Relaxed structures from a DFT study of As on Si's site next to interstitial F in SiO2 (P3221)

They can include metastable forms and reference structures, such as a clean host or a free molecule. Learned potentials proposed many of the starting structures, and made any amorphous part.

A periodic cell (AsFO96Si47, charge +1, net moment 1 μB), relaxed in HSE06:
145
Lattice="-12.4556 4.3147 0 -2.4911 -12.9442 0 7.4733 4.3147 10.9336" pbc="T T T"
Si -6.231 -10.649 -0.001
Si -3.687 -6.369 0.003
Si -11.142 -2.023 0.031
Si -8.648 2.221 0.031
O -4.763 -10.438 0.627
O -12.237 -6.1 0.73
O -7.257 -6.118 0.697
O -2.264 -6.098 0.711
O -9.719 -1.762 0.732
O -4.715 -1.841 0.693
O -12.221 2.593 0.688
O -7.267 2.466 0.801
O -2.282 -11.194 1.028
O -9.747 -6.854 1.1
O -4.762 -6.83 1.112
O -12.216 -2.496 1.131
O -7.225 -2.519 1.121
O -9.782 1.733 1.076
O -2.235 -2.616 1.233
O -4.748 1.829 1.164
Si -3.695 -10.902 1.745
Si -11.155 -6.58 1.829
Si -6.192 -6.585 1.814
Si -1.198 -6.586 1.821
Si -8.647 -2.259 1.835
Si -11.154 2.023 1.84
Si -3.728 -2.273 1.88
Si -6.165 2.036 1.897
O -1.696 0.673 2.44
O -6.674 -7.951 2.52
O -1.661 -7.979 2.475
O -11.649 -7.949 2.522
O -9.143 -3.627 2.522
O 0.714 -3.635 2.469
O -4.194 -3.629 2.584
O -6.592 0.654 2.604
O -3.543 -9.762 2.873
O -6.068 -5.433 2.939
O -3.552 -1.095 2.948
O 1.443 -1.133 2.932
O -1.094 -5.455 2.971
O -11.001 -5.435 2.952
O -8.502 -1.116 2.962
O -6.05 3.198 3.004
Si -2.601 -8.668 3.589
Si -10.073 -4.317 3.645
Si -0.156 -4.338 3.647
Si -2.585 0.018 3.614
Si -10.078 4.298 3.644
Si -7.588 -8.629 3.664
Si -5.141 -4.351 3.681
Si -7.567 -0.031 3.694
O -3.531 -7.551 4.281
O -11.018 -3.215 4.343
O -3.499 1.125 4.333
O 1.415 1.065 4.341
O -8.525 -7.522 4.365
O -6.075 -3.255 4.396
O -1.07 -3.224 4.361
O -8.515 1.087 4.363
O -1.679 -9.355 4.716
O 0.838 -5.002 4.725
O -1.605 -0.673 4.688
O -4.206 -5.059 4.786
O -9.137 -4.995 4.774
O -6.674 -0.736 4.837
O -9.147 3.602 4.757
O -4.145 3.64 4.78
Si -3.678 -6.436 5.43
Si 1.308 -6.365 5.449
Si -1.147 -2.022 5.438
Si 1.299 2.238 5.441
Si -8.661 -6.362 5.472
Si -6.199 -2.111 5.527
Si -8.648 2.249 5.473
Si -3.654 2.266 5.463
O 0.291 -1.789 6.122
O 2.736 2.497 6.127
O -2.277 -6.153 6.164
O -7.223 -6.114 6.17
O -4.77 -1.872 6.226
O -9.728 -1.793 6.164
O -7.219 2.532 6.164
O -2.244 2.53 6.19
O -4.751 -6.973 6.52
O 0.235 -6.808 6.568
O -7.268 -2.582 6.642
O 2.757 -2.527 6.605
O -2.215 -2.407 6.576
O -4.732 1.774 6.56
O 0.25 1.801 6.582
O -7.226 6.129 6.606
Si -6.138 -6.611 7.233
Si -1.188 -6.567 7.281
Si -8.695 -2.252 7.312
Si 1.317 -2.26 7.276
Si -3.627 -2.203 7.308
Si -6.153 2.04 7.264
Si 3.778 2.039 7.263
Si -1.165 2.07 7.297
O -1.629 -7.935 8.006
O 0.803 -3.618 7.972
O -6.655 0.695 7.982
O -1.638 0.712 8.018
O 3.307 0.679 7.979
O 3.205 -7.891 8.056
O -3.95 -3.581 8.084
O -4.158 5.072 8.083
O -5.759 -5.371 8.249
O -1.082 -5.394 8.382
O 3.912 -5.398 8.407
O 1.429 -1.109 8.4
O -3.56 -1.018 8.395
O -5.992 3.2 8.386
O -1.027 3.229 8.41
O 3.868 3.193 8.4
F -7.545 -5.433 9.004
Si 2.211 -8.583 9.096
Si -4.937 -4.252 9.143
Si -0.15 -4.285 9.089
Si -7.59 0.01 9.104
Si 2.37 -0.01 9.101
Si -2.603 0.051 9.126
Si -5.09 4.288 9.121
Si -0.076 4.317 9.116
O 1.274 -7.499 9.803
O -5.954 -3.194 9.777
O -1.086 -3.168 9.773
O 3.936 -3.206 9.82
O 1.436 1.099 9.805
O -3.531 1.18 9.809
O -6.204 5.31 9.83
O -1.017 5.423 9.817
O 0.757 -4.97 10.238
O -6.642 -0.691 10.204
O 3.31 -0.688 10.224
O 0.851 3.622 10.24
O -4.137 -5.018 10.296
O -1.708 -0.663 10.261
O -4.186 3.677 10.293
O 5.507 3.674 10.4
Si -6.156 -2.05 10.909
Si -1.21 -2.044 10.926
Si 1.311 2.243 10.93
As 6.228 2.26 10.928

A periodic cell (AsFO96Si47), relaxed in HSE06:
145
Lattice="-12.4556 4.3147 0 -2.4911 -12.9442 0 7.4733 4.3147 10.9336" pbc="T T T"
Si -3.7 -6.348 0.004
Si -6.244 -2.054 0.015
O -4.844 -10.401 0.664
O -12.28 -6.164 0.707
O -7.287 -6.103 0.695
O -9.729 -1.71 0.739
O -4.85 -1.732 0.743
O -2.299 -6.083 0.751
O -7.435 2.449 0.8
O -2.344 -11.22 0.923
O -2.424 -2.713 0.947
O -12.227 -2.445 1.043
O -10.002 1.829 0.99
O -4.873 1.828 1.025
O -9.772 -6.845 1.068
O -4.796 -6.832 1.085
O -7.292 -2.57 1.127
O -0.168 -1.841 1.358
Si -3.712 -10.889 1.706
Si -11.186 -6.607 1.799
Si -6.217 -6.586 1.802
Si -1.174 -6.558 1.801
Si -8.693 -2.251 1.85
Si -3.741 -2.293 1.771
Si -6.258 2.031 1.818
Si -11.216 1.992 2.012
O -1.694 0.711 2.437
O -11.635 -7.978 2.519
O -6.7 -7.961 2.491
O -1.577 -7.973 2.452
O -9.233 -3.61 2.518
O -4.259 -3.632 2.501
O -6.631 0.649 2.557
O -11.485 0.561 2.691
O -3.478 -9.74 2.811
O -6.086 -5.453 2.943
O -11.061 -5.447 2.914
O -3.463 -1.167 2.887
O -6.088 3.193 2.921
O -1.025 -5.451 2.968
O -8.517 -1.125 2.991
O 1.544 -1.204 3.115
Si -2.545 -8.655 3.544
Si -7.612 -8.671 3.618
Si -10.13 -4.348 3.633
Si -5.142 -4.349 3.641
Si -2.558 -0.029 3.568
Si -0.085 -4.391 3.734
Si -7.567 -0.026 3.685
Si -10.006 4.297 3.704
O -3.476 -7.529 4.213
O -3.524 1.029 4.306
O -8.545 -7.586 4.355
O -11.066 -3.277 4.386
O -6.068 -3.262 4.386
O -1.013 -3.242 4.376
O -8.486 1.107 4.375
O 1.484 1.079 4.375
O -1.548 -0.676 4.643
O -1.646 -9.344 4.691
O -9.169 -5.054 4.714
O -4.17 -5.051 4.724
O -4.161 3.552 4.697
O -6.645 -0.729 4.805
O -9.024 3.668 4.815
O 0.775 -5.093 4.898
Si -8.661 -6.398 5.436
Si -3.668 -6.436 5.379
Si -1.099 -2.011 5.418
Si -3.644 2.201 5.405
Si 1.345 2.273 5.446
Si 1.276 -6.477 5.544
Si -6.167 -2.103 5.502
Si -8.584 2.272 5.491
O -2.276 -6.166 6.149
O -7.222 -6.107 6.084
O 0.339 -1.758 6.099
O -2.209 2.476 6.085
O 2.774 2.551 6.136
O -4.728 -1.858 6.178
O -7.147 2.518 6.164
O -9.753 -1.938 6.252
O -4.768 -7.01 6.411
O 0.201 -6.947 6.646
O -7.23 -2.548 6.63
O 2.804 -2.488 6.616
O -2.17 -2.353 6.565
O -4.677 1.736 6.553
O 0.291 1.86 6.591
O -7.206 6.119 6.6
Si -6.108 -6.527 7.169
Si -1.161 2.086 7.247
Si -1.223 -6.576 7.301
Si -3.593 -2.157 7.282
Si 1.352 -2.219 7.265
Si -6.082 2.044 7.272
Si 3.814 2.084 7.275
Si -8.638 -2.29 7.361
O -5.759 -5.235 8.036
O 0.825 -3.573 7.959
O -6.615 0.715 8
O -1.587 0.726 7.991
O 3.311 0.742 8.005
O -4.168 5.185 8.046
O -1.724 -7.888 8.078
O -3.889 -3.5 8.098
O 3.397 -7.939 8.175
O -1.07 -5.35 8.337
O -3.557 -0.935 8.333
O -1.12 3.265 8.344
O 3.938 -5.373 8.394
O 1.443 -1.058 8.38
O -5.898 3.219 8.357
O 3.932 3.261 8.372
Si -4.986 -4.236 9.014
Si -0.15 -4.241 9.055
Si -7.572 0.037 9.103
Si 2.371 0.036 9.11
Si -2.584 0.095 9.089
Si -0.208 4.331 9.128
Si -5.062 4.37 9.095
Si 2.28 -8.565 9.153
O 1.315 -7.411 9.712
O -5.983 -3.141 9.656
O -1.092 -3.127 9.735
O 3.949 -3.174 9.81
O 1.421 1.125 9.819
O -3.486 1.245 9.765
O -6.203 5.28 9.84
O -1.177 5.409 9.821
F -4.779 7.226 9.979
O -4.207 -4.995 10.203
O 0.744 -4.915 10.218
O -6.64 -0.659 10.217
O 3.291 -0.673 10.226
O -1.726 -0.639 10.241
O -4.112 3.749 10.236
O 0.687 3.607 10.255
O 5.426 3.704 10.492
Si -6.185 -2.07 10.843
Si 1.202 -6.304 10.886
Si -1.232 -2.022 10.902
As 6.318 2.304 10.912
Si -3.651 2.361 10.915
Si -1.339 6.568 10.926

A periodic cell (AsFO96Si47, charge +1, net moment 1 μB), relaxed in DD-r2SCAN (41.7% exact exchange):
145
Lattice="-12.2604 4.2471 0 -2.4521 -12.7414 0 7.3562 4.2471 10.7833" pbc="T T T"
Si -6.13 -10.458 0.019
Si -3.619 -6.249 0.008
Si -10.955 -1.96 0.023
As -1.25 -2.014 0.015
Si -8.488 2.217 0.033
O -4.644 -10.268 0.575
O -7.097 -6.019 0.648
O -12.008 2.538 0.623
O -12.001 -6.012 0.687
O -2.185 -5.995 0.671
O -4.609 -1.809 0.666
O -9.522 -1.722 0.68
O -7.096 2.413 0.77
O -2.206 -11.048 1.032
O -9.545 -6.745 1.13
O -4.646 -6.725 1.139
O -7.074 -2.493 1.136
O -11.977 -2.449 1.147
O -9.594 1.72 1.087
O -4.614 1.817 1.226
O -2.183 -2.566 1.266
Si -3.624 -10.762 1.709
Si -10.969 -6.503 1.809
Si -6.09 -6.507 1.792
Si -1.163 -6.503 1.794
Si -8.507 -2.246 1.805
Si -10.981 1.978 1.801
Si -3.683 -2.259 1.879
Si -6.051 1.982 1.901
O -1.641 -7.9 2.395
O -9.035 -3.609 2.447
O 0.674 -3.608 2.392
O -1.711 0.618 2.356
O -11.485 -7.871 2.458
O -6.605 -7.869 2.451
O -4.167 -3.615 2.532
O -6.497 0.598 2.561
O -3.494 -9.66 2.86
O -6.013 -5.394 2.943
O 1.374 -1.141 2.912
O -10.857 -5.393 2.956
O -1.102 -5.405 2.962
O -8.397 -1.139 2.953
O -3.535 -1.113 2.967
O -5.992 3.116 3.026
Si -2.575 -8.536 3.527
Si -7.501 -8.485 3.628
Si -5.105 -4.293 3.649
Si -0.183 -4.262 3.592
Si -9.946 -4.249 3.598
Si -2.577 0.027 3.566
Si -9.958 4.23 3.592
Si -7.481 -0.037 3.655
O -3.492 -7.39 4.155
O -10.879 -3.126 4.247
O 1.359 1.092 4.239
O -3.473 1.156 4.242
O -8.411 -7.353 4.291
O -6.024 -3.174 4.317
O -1.082 -3.124 4.258
O -8.418 1.105 4.264
O -1.672 -9.162 4.689
O -9.011 -4.864 4.748
O 0.799 -4.876 4.69
O -1.591 -0.604 4.653
O -9.048 3.578 4.73
O -4.178 -4.955 4.771
O -6.619 -0.696 4.829
O -4.097 3.634 4.758
Si -3.61 -6.333 5.344
Si -8.498 -6.219 5.415
Si 1.296 -6.237 5.37
Si -1.113 -1.956 5.357
Si -8.51 2.231 5.399
Si 1.293 2.228 5.365
Si -3.585 2.261 5.396
Si -6.108 -2.066 5.471
O -2.198 -6.066 6.035
O -9.529 -1.756 6.032
O 0.335 -1.76 5.998
O -7.069 2.49 6.042
O 2.745 2.452 5.998
O -7.047 -5.991 6.06
O -4.664 -1.837 6.108
O -2.16 2.494 6.071
O -4.629 -6.922 6.436
O 0.279 -6.692 6.519
O -2.135 -2.349 6.515
O -4.616 1.757 6.514
O 0.298 1.778 6.532
O -7.125 -2.56 6.608
O 2.755 -2.499 6.556
O -7.056 6.062 6.574
Si -6.004 -6.538 7.132
Si -1.161 -6.486 7.179
Si -8.569 -2.237 7.215
Si -3.558 -2.185 7.205
Si 1.305 -2.249 7.177
Si -6.054 1.983 7.167
Si -1.131 2.018 7.201
Si 3.73 1.987 7.165
O 0.76 -3.601 7.831
O -6.579 0.635 7.833
O 3.242 0.62 7.829
O -1.62 -7.856 7.859
O 3.071 -7.79 7.911
O -3.894 -3.572 7.92
O -1.632 0.66 7.871
O -4.154 4.953 7.916
O -5.64 -5.391 8.218
O -1.101 -5.346 8.302
O 3.806 -5.348 8.33
O 1.381 -1.128 8.318
O -3.532 -1.04 8.32
O -5.949 3.103 8.319
O -1.035 3.139 8.339
O 3.743 3.101 8.329
F -7.482 -5.251 8.766
Si 2.11 -8.454 8.982
Si -4.855 -4.21 9.005
Si -0.183 -4.219 8.967
Si -7.501 0.002 8.979
Si 2.31 -0.011 8.972
Si -2.588 0.052 9
Si -5.057 4.219 8.994
Si -0.098 4.251 8.994
O -5.864 -3.133 9.599
O -1.1 -3.08 9.608
O 1.398 1.125 9.63
O -3.498 1.206 9.634
O -1.018 5.385 9.646
O 1.198 -7.365 9.679
O 3.854 -3.122 9.658
O -6.135 5.277 9.667
O 0.712 -4.86 10.134
O -6.56 -0.664 10.089
O 3.236 -0.639 10.12
O 0.816 3.608 10.142
O -4.043 -4.878 10.199
O -1.704 -0.61 10.158
O -4.149 3.665 10.176
O 5.415 3.628 10.252
Si -6.042 -2.021 10.746
Si -1.182 -1.988 10.778
Si 1.298 2.228 10.781

A periodic cell (AsFO96Si47), relaxed in DD-r2SCAN (41.7% exact exchange):
145
Lattice="-12.2604 4.2471 0 -2.4521 -12.7414 0 7.3562 4.2471 10.7833" pbc="T T T"
Si -6.082 -2.038 0.044
Si -10.931 -1.904 0.028
Si -8.564 2.215 0.055
O -4.681 -10.257 0.56
O -12.022 -6.069 0.657
O -7.118 -6.015 0.657
O -2.203 -6.007 0.686
O -4.639 -1.828 0.69
O -9.508 -1.691 0.716
O -7.154 2.432 0.766
O 0.177 -1.652 0.858
O -2.238 -11.06 0.982
O -9.562 -6.758 1.12
O -4.665 -6.75 1.104
O -11.973 -2.399 1.133
O -9.632 1.712 1.133
O -7.092 -2.522 1.186
O -2.144 -2.516 1.173
O -4.663 1.808 1.153
Si -3.643 -10.753 1.676
Si -10.994 -6.531 1.79
Si -6.088 -6.496 1.784
Si -1.156 -6.49 1.793
Si -3.594 -2.268 1.818
Si -8.517 -2.242 1.847
Si -11.011 1.966 1.882
Si -6.081 1.987 1.863
O -1.591 -7.91 2.38
O -1.712 0.649 2.36
O -11.491 -7.893 2.466
O -6.603 -7.847 2.468
O 0.723 -3.659 2.473
O -9.08 -3.599 2.47
O -4.084 -3.622 2.515
O -6.518 0.607 2.54
O -3.485 -9.634 2.807
O -10.901 -5.4 2.92
O -5.974 -5.364 2.908
O -3.51 -1.131 2.944
O -1.105 -5.422 2.988
O 1.431 -1.209 3.046
O -8.391 -1.143 3.004
O -5.984 3.116 2.991
Si -2.557 -8.531 3.493
Si -2.567 0.008 3.544
Si -7.502 -8.495 3.624
Si -9.999 -4.269 3.596
Si -5.048 -4.273 3.616
Si -0.184 -4.288 3.635
Si -9.926 4.213 3.637
Si -7.462 -0.028 3.669
O -3.46 -7.372 4.108
O -3.473 1.123 4.241
O -8.428 -7.385 4.302
O -10.936 -3.159 4.262
O -5.972 -3.152 4.282
O -1.083 -3.15 4.301
O -8.38 1.119 4.3
O 1.377 1.079 4.262
O -1.563 -0.608 4.627
O -1.683 -9.173 4.669
O -9.072 -4.903 4.735
O -4.099 3.6 4.739
O -4.173 -4.963 4.766
O 0.771 -4.916 4.755
O -6.569 -0.682 4.824
O -8.975 3.618 4.776
Si -3.649 -6.363 5.333
Si 1.255 -6.292 5.408
Si -8.531 -6.242 5.417
Si -1.098 -1.946 5.359
Si -3.571 2.237 5.383
Si 1.298 2.235 5.363
Si -8.468 2.251 5.43
Si -6.079 -2.069 5.456
O 0.359 -1.748 5.988
O -2.14 2.474 6.049
O 2.749 2.478 5.984
O -2.267 -6.107 6.093
O -7.096 -5.968 6.053
O -9.573 -1.855 6.084
O -4.651 -1.865 6.134
O -7.029 2.5 6.074
O -4.722 -7.01 6.329
O 0.22 -6.748 6.535
O -2.11 -2.289 6.54
O -4.583 1.735 6.517
O 0.315 1.802 6.547
O -7.127 -2.565 6.562
O 2.778 -2.475 6.573
O -7.082 6.037 6.579
Si -6.022 -6.497 7.114
Si -1.201 -6.498 7.217
Si -8.547 -2.282 7.236
Si 1.317 -2.233 7.176
Si -3.533 -2.149 7.239
Si -6.008 1.98 7.19
Si -1.123 2.028 7.201
Si 3.716 2.023 7.173
O 0.765 -3.584 7.825
O -6.55 0.626 7.829
O -1.64 -7.849 7.94
O -1.597 0.67 7.887
O 3.202 0.674 7.855
O -4.201 5.031 7.94
O 3.189 -7.835 8.003
O -5.551 -5.298 8.029
O -3.796 -3.496 8.032
O -1.103 -5.322 8.3
O 3.826 -5.345 8.303
O 1.373 -1.112 8.315
O -3.545 -0.956 8.303
O -5.883 3.078 8.346
O -1.061 3.15 8.338
O 3.734 3.175 8.286
Si 2.108 -8.423 9.02
Si -4.875 -4.216 8.956
Si -0.194 -4.186 8.958
Si -7.487 0.002 8.965
Si 2.289 0.008 8.99
Si -2.578 0.092 9.01
Si -0.14 4.244 9.044
Si -5.066 4.259 9.028
F -5.138 7.226 9.346
O -5.902 -3.127 9.53
O 1.177 -7.246 9.558
O 3.869 -3.115 9.636
O -1.11 -3.037 9.581
O -3.466 1.256 9.645
O 1.354 1.11 9.667
O -1.076 5.365 9.685
O 6.07 0.909 9.785
O -6.559 -0.663 10.085
O 3.22 -0.645 10.116
O -4.146 -4.902 10.203
O 0.686 -4.793 10.154
O -1.724 -0.593 10.178
O 0.756 3.582 10.193
O -4.078 3.716 10.163
O 5.154 3.668 10.395
Si -6.063 -2.049 10.702
As 6.189 2.351 10.667
Si 1.197 -6.179 10.759
Si -1.199 -1.977 10.778
Si 3.734 -2.004 10.78

A periodic cell (AsFO96Si47), relaxed in r2SCAN:
145
Lattice="-12.2978 4.2601 0 -2.4596 -12.7802 0 7.3787 4.2601 10.8319" pbc="T T T"
Si -8.561 -6.238 0.004
Si -6.077 -2.042 0.043
Si -10.957 -1.923 0.028
Si -8.542 2.241 0.062
O -4.648 -10.28 0.54
O -12.01 -6.062 0.632
O -7.094 -6.026 0.636
O -2.168 -6.026 0.655
O -4.605 -1.849 0.667
O -9.502 -1.705 0.683
O -7.104 2.454 0.748
O -12.016 2.608 0.675
O -2.195 -11.082 1.036
O -4.636 -6.79 1.135
O -9.546 -6.782 1.166
O -7.072 -2.541 1.213
O -2.083 -2.498 1.239
O -11.971 -2.43 1.175
O -9.598 1.725 1.173
O -4.614 1.809 1.21
Si -3.634 -10.786 1.697
Si -11.01 -6.549 1.803
Si -6.084 -6.523 1.795
Si -1.147 -6.52 1.803
Si -8.527 -2.263 1.847
Si -3.579 -2.272 1.84
Si -11.039 1.99 1.834
Si -6.065 1.989 1.889
O -1.6 -7.952 2.388
O 0.693 -3.653 2.419
O -1.699 0.63 2.367
O -11.529 -7.932 2.455
O -6.615 -7.889 2.47
O -9.095 -3.64 2.462
O -4.065 -3.648 2.532
O -6.528 0.588 2.541
O -3.525 -9.665 2.856
O -5.996 -5.384 2.936
O -10.948 -5.425 2.964
O -1.128 -5.436 3.006
O -8.438 -1.158 3.021
O 1.361 -1.178 3.013
O -3.547 -1.125 2.98
O -6.01 3.118 3.042
Si -2.583 -8.542 3.524
Si -10.032 -4.271 3.618
Si -5.064 -4.273 3.641
Si -0.198 -4.272 3.621
Si -2.586 0.027 3.568
Si -9.995 4.239 3.63
Si -7.528 -8.504 3.654
Si -7.501 -0.024 3.679
O -3.5 -7.358 4.112
O -10.986 -3.134 4.25
O 1.351 1.121 4.25
O -3.503 1.174 4.232
O -8.463 -7.365 4.307
O -6.012 -3.131 4.275
O -1.116 -3.125 4.283
O -8.443 1.139 4.283
O -1.707 -9.158 4.734
O -1.59 -0.569 4.693
O -9.101 -4.871 4.796
O -4.205 -4.941 4.836
O 0.782 -4.875 4.758
O -9.054 3.638 4.797
O -4.114 3.661 4.805
O -6.611 -0.651 4.87
Si -3.668 -6.366 5.374
Si 1.266 -6.269 5.411
Si -1.107 -1.94 5.385
Si -8.512 2.263 5.442
Si -3.583 2.267 5.416
Si 1.297 2.259 5.394
Si -8.551 -6.234 5.459
Si -6.101 -2.057 5.48
O 0.374 -1.748 5.997
O 2.77 2.502 6.005
O -2.26 -6.106 6.114
O -7.1 -5.958 6.1
O -9.572 -1.813 6.064
O -4.646 -1.841 6.133
O -7.049 2.521 6.071
O -2.133 2.499 6.078
O -4.725 -7.048 6.389
O 0.247 -6.74 6.569
O -7.131 -2.583 6.613
O 2.797 -2.504 6.618
O -2.098 -2.326 6.59
O -4.591 1.726 6.557
O 0.332 1.787 6.598
O -7.091 6.048 6.63
Si -6.05 -6.554 7.176
Si 1.316 -2.259 7.209
Si -6.045 1.958 7.208
Si -1.125 2.021 7.246
Si 3.724 2.016 7.214
Si -1.195 -6.523 7.252
Si -8.585 -2.29 7.253
Si -3.549 -2.18 7.265
O 0.755 -3.633 7.841
O -6.596 0.571 7.809
O -1.631 -7.911 7.944
O -1.617 0.637 7.904
O 3.204 0.635 7.862
O -4.257 4.97 7.939
O 3.144 -7.875 7.98
O -3.848 -3.565 8.008
O -5.58 -5.414 8.186
O -1.129 -5.366 8.38
O 3.798 -5.39 8.371
O 1.35 -1.144 8.378
O -3.571 -1.012 8.378
O -5.951 3.021 8.418
O -1.072 3.135 8.413
O 3.717 3.147 8.373
Si -4.89 -4.251 9.02
Si -0.203 -4.208 9.012
Si -7.524 -0.013 8.996
Si 2.285 -0.004 9.029
Si 2.096 -8.448 9.062
Si -2.597 0.071 9.056
Si -5.119 4.227 9.073
Si -0.128 4.254 9.088
F -5.33 7.207 9.2
O 1.155 -7.254 9.596
O -5.935 -3.151 9.582
O -1.133 -3.04 9.618
O 3.866 -3.116 9.652
O 1.34 1.124 9.687
O -3.509 1.246 9.673
O -1.067 5.403 9.715
O 6.023 0.847 9.844
O -6.571 -0.65 10.133
O 0.696 -4.785 10.232
O -1.718 -0.574 10.25
O 3.226 -0.63 10.183
O -4.097 3.724 10.22
O -4.101 -4.869 10.287
O 0.784 3.618 10.261
O 5.16 3.734 10.485
As 6.191 2.354 10.672
Si 1.223 -6.19 10.82
Si -6.059 -2.045 10.757
Si 3.762 -2.01 10.824

A periodic cell (AsFO96Si47, charge +1, net moment 1 μB), relaxed in HSEsol:
145
Lattice="-12.3311 4.2716 0 -2.4662 -12.8149 0 7.3987 4.2716 10.8366" pbc="T T T"
Si -6.154 -10.526 0
Si -11.022 -1.993 0.03
Si -6.089 -2.035 0
Si -8.543 2.222 0.036
O -4.672 -10.331 0.588
O -12.046 2.564 0.638
O -7.138 -6.055 0.658
O -12.066 -6.038 0.682
O -2.197 -6.036 0.664
O -4.626 -1.824 0.655
O -9.581 -1.744 0.686
O -7.138 2.453 0.755
O -2.215 -11.079 1.068
O -9.603 -6.789 1.134
O -4.669 -6.775 1.132
O -7.111 -2.503 1.148
O -9.634 1.72 1.111
O -2.156 -2.555 1.245
O -12.053 -2.476 1.161
O -4.649 1.802 1.19
Si -3.649 -10.805 1.737
Si -11.033 -6.532 1.814
Si -6.111 -6.534 1.798
Si -1.177 -6.535 1.805
Si -8.552 -2.255 1.817
Si -11.034 1.989 1.824
Si -3.663 -2.261 1.856
Si -6.084 2 1.882
O -1.665 -7.929 2.429
O 0.696 -3.633 2.417
O -1.692 0.635 2.396
O -11.552 -7.905 2.47
O -6.616 -7.901 2.476
O -9.073 -3.626 2.469
O -4.137 -3.627 2.529
O -6.543 0.616 2.549
O -3.543 -9.685 2.884
O -6.017 -5.4 2.937
O 1.392 -1.146 2.938
O -10.924 -5.409 2.959
O -1.113 -5.422 2.97
O -8.448 -1.134 2.963
O -3.544 -1.106 2.954
O -6.003 3.139 3.012
Si -2.606 -8.572 3.563
Si -7.531 -8.534 3.637
Si -10.003 -4.269 3.613
Si -5.097 -4.295 3.642
Si -0.18 -4.286 3.611
Si -2.586 0.025 3.586
Si -10.008 4.26 3.613
Si -7.52 -0.024 3.658
O -3.531 -7.432 4.215
O -8.465 -7.405 4.296
O -6.029 -3.172 4.308
O -10.944 -3.146 4.268
O -1.09 -3.148 4.281
O -8.466 1.114 4.281
O 1.366 1.095 4.267
O -3.496 1.16 4.258
O -1.694 -9.218 4.717
O 0.801 -4.909 4.719
O -1.621 -0.62 4.695
O -4.185 -4.962 4.787
O -9.074 -4.901 4.768
O -6.636 -0.682 4.829
O -9.084 3.608 4.752
O -4.123 3.653 4.784
Si -8.575 -6.273 5.428
Si -3.639 -6.345 5.388
Si 1.296 -6.279 5.4
Si -1.135 -1.982 5.392
Si -8.562 2.245 5.422
Si 1.285 2.238 5.396
Si -3.613 2.267 5.419
Si -6.13 -2.064 5.471
O 0.317 -1.766 6.039
O 2.739 2.48 6.04
O -2.221 -6.084 6.085
O -7.127 -6.031 6.097
O -9.595 -1.769 6.071
O -4.687 -1.832 6.133
O -7.117 2.505 6.074
O -2.186 2.514 6.108
O -4.676 -6.901 6.5
O 0.269 -6.743 6.548
O -4.651 1.752 6.536
O -7.16 -2.566 6.604
O 2.758 -2.51 6.576
O -2.16 -2.402 6.552
O 0.282 1.776 6.562
O -7.126 6.064 6.58
Si -6.085 -6.576 7.172
Si -1.17 -6.521 7.223
Si -8.603 -2.254 7.238
Si 1.306 -2.258 7.212
Si -3.589 -2.207 7.24
Si -6.093 1.987 7.196
Si -1.151 2.029 7.239
Si 3.739 2.001 7.199
O -1.633 -7.9 7.903
O 3.151 -7.86 7.935
O 0.772 -3.622 7.87
O -6.612 0.627 7.862
O 3.25 0.632 7.873
O -1.652 0.663 7.913
O -3.96 -3.601 7.959
O -4.174 4.968 7.965
O -5.739 -5.391 8.26
O -1.099 -5.378 8.352
O 3.841 -5.391 8.368
O -3.549 -1.064 8.367
O 1.384 -1.133 8.359
O -5.981 3.107 8.357
O 3.791 3.129 8.358
O -1.046 3.159 8.38
Si 2.163 -8.5 9.009
Si -0.171 -4.245 9.015
Si -7.54 -0.001 9.017
Si -2.601 0.039 9.049
Si 2.32 -0.012 9.02
Si -5.085 4.223 9.045
Si -0.099 4.271 9.042
F -5.06 7.399 8.961
Si -4.916 -4.216 9.072
O 1.241 -7.388 9.682
O -5.932 -3.144 9.667
O -1.103 -3.109 9.661
O 3.873 -3.144 9.69
O 1.394 1.119 9.687
O -3.528 1.183 9.696
O -6.19 5.251 9.735
O -1.031 5.404 9.701
O -6.594 -0.653 10.143
O -4.098 -4.922 10.245
O 0.737 -4.882 10.184
O -1.701 -0.622 10.206
O 3.258 -0.648 10.164
O 0.827 3.622 10.188
O -4.161 3.664 10.222
O 5.427 3.672 10.329
Si -6.086 -2.014 10.816
Si -1.185 -2.008 10.834
Si 3.761 -2.02 10.833
As 6.19 2.264 10.804
